Relaxed crystal structures

DyCl3 (Cmcm), relaxed in r2SCAN+rVV10:
{"group": "Cmcm", "cell": {"a": 3.781, "b": 11.759, "c": 8.444}, "sites": [["Dy", "4c", 0, 0.2427, 0.25], ["Cl", "4c", 0, 0.5848, 0.25], ["Cl", "8f", 0, 0.1477, 0.5664]]}

DyCl3 (C2/m), relaxed in r2SCAN+rVV10:
{"group": "C2/m", "cell": {"a": 6.839, "b": 11.795, "c": 6.326, "beta": 110.96}, "sites": [["Dy", "4g", 0, 0.1663, 0], ["Cl", "4i", 0.2198, 0, 0.2531], ["Cl", "8j", 0.2406, 0.1781, 0.7547]]}

DyCl3 (C2/m), relaxed in r2SCAN:
{"group": "C2/m", "cell": {"a": 6.92, "b": 11.948, "c": 6.589, "beta": 109.91}, "sites": [["Dy", "4g", 0, 0.1665, 0], ["Cl", "4i", 0.207, 0, 0.2417], ["Cl", "8j", 0.2396, 0.1832, 0.7626]]}
